Computed properties of Ni13CoIr2 (P4/mmm)

Ni13CoIr2 was modelled from Fe13Ir3 (P4/mmm; itself a constructed crystal) by replacing 33.3% of the Ir by Co in an ordered pattern, then replacing Fe by Ni.

Method
We optimised the atoms and lattice with plane-wave PBEsol, keeping the symmetry. For comparison we relaxed it with the machine-learned potential MACE-MPA-0 and r2SCAN.

Computing times, on virtual CPUs of a shared AMD EPYC server
Method | k-points | One run
PBEsol | 6×6×6 | 95 s on 2 CPUs
r2SCAN | 6×6×6 | 1.7 min on 2 CPUs
MACE-MPA-0 | n/a | under 1 s on 1 CPU
PBEsol+DMFT (w2dynamics) | 8×6×6 | not given
One run is the wall time to compute the 16-atom cell from scratch, at fixed geometry with those k-points, plus any analysis of its bands, orbitals and charges, which differs between methods. DMFT's k-points and times are for primitive cells, which can have fewer atoms, and one run covers its bands and all the iterations of its loop.

A machine-learned potential finds that this structure, once disturbed, distorts and gains at least 68 meV per atom. The density of states is a broadened average over interpolated bands, and can be 20% or more from the value at the Fermi level itself. The spins were started parallel, and another order may lie lower.

Structure
The crystal is tetragonal (P4/mmm). Its primitive cell in POSCAR format:
Ni13CoIr2
1.0
5.8329 0 0
0 5.8329 0
0 0 5.1777
Ni Co Ir
13 1 2
Direct
0 0 0
0 0.5 0.5
0.5 0 0.5
0 0.5 0
0.5 0 0
0.24 0.24 0.25
0.76 0.76 0.75
0.76 0.24 0.25
0.24 0.76 0.75
0.76 0.76 0.25
0.24 0.24 0.75
0.24 0.76 0.25
0.76 0.24 0.75
0 0 0.5
0.5 0.5 0
0.5 0.5 0.5

Stability
At 0 K, PBEsol finds it unstable against strain. In PBEsol it is unstable against its elements.

Properties
Property | Method and value
Formation energy (eV/atom) | PBEsol gives 0.121, MACE-MPA-0 gives 0.117, r2SCAN gives 0.106
Spin moment per atom (μB) | PBEsol gives 0.57, r2SCAN gives 0.68
Volume per atom (Å³) | PBEsol gives 11.01, MACE-MPA-0 gives 11.53, r2SCAN gives 11.19
Density of states within 0.4 eV of E_F (states/eV per atom) | PBEsol gives 1.67, r2SCAN gives 1.17

It has no band gap in PBEsol, and the states at the Fermi level are mainly Ni d. The hybrid HSE06 in a DFT program has no result, as it relaxes the crystal to another structure. The hybrid HSE03 in a DFT program has no result, as it relaxes the crystal to another structure. Dynamical mean-field theory (PBEsol+DMFT in w2dynamics; U = 7.3 eV and J = 0.88 eV on Co d; U = 8.5 eV and J = 0.93 eV on Ni d) describes the paramagnet at 600 K. Such results depend on U and J. The paramagnet is a metal whose carriers scatter off the localised d electrons of Co, so no mass enhancement is given. It has unscreened d moments of up to 1.5 μB.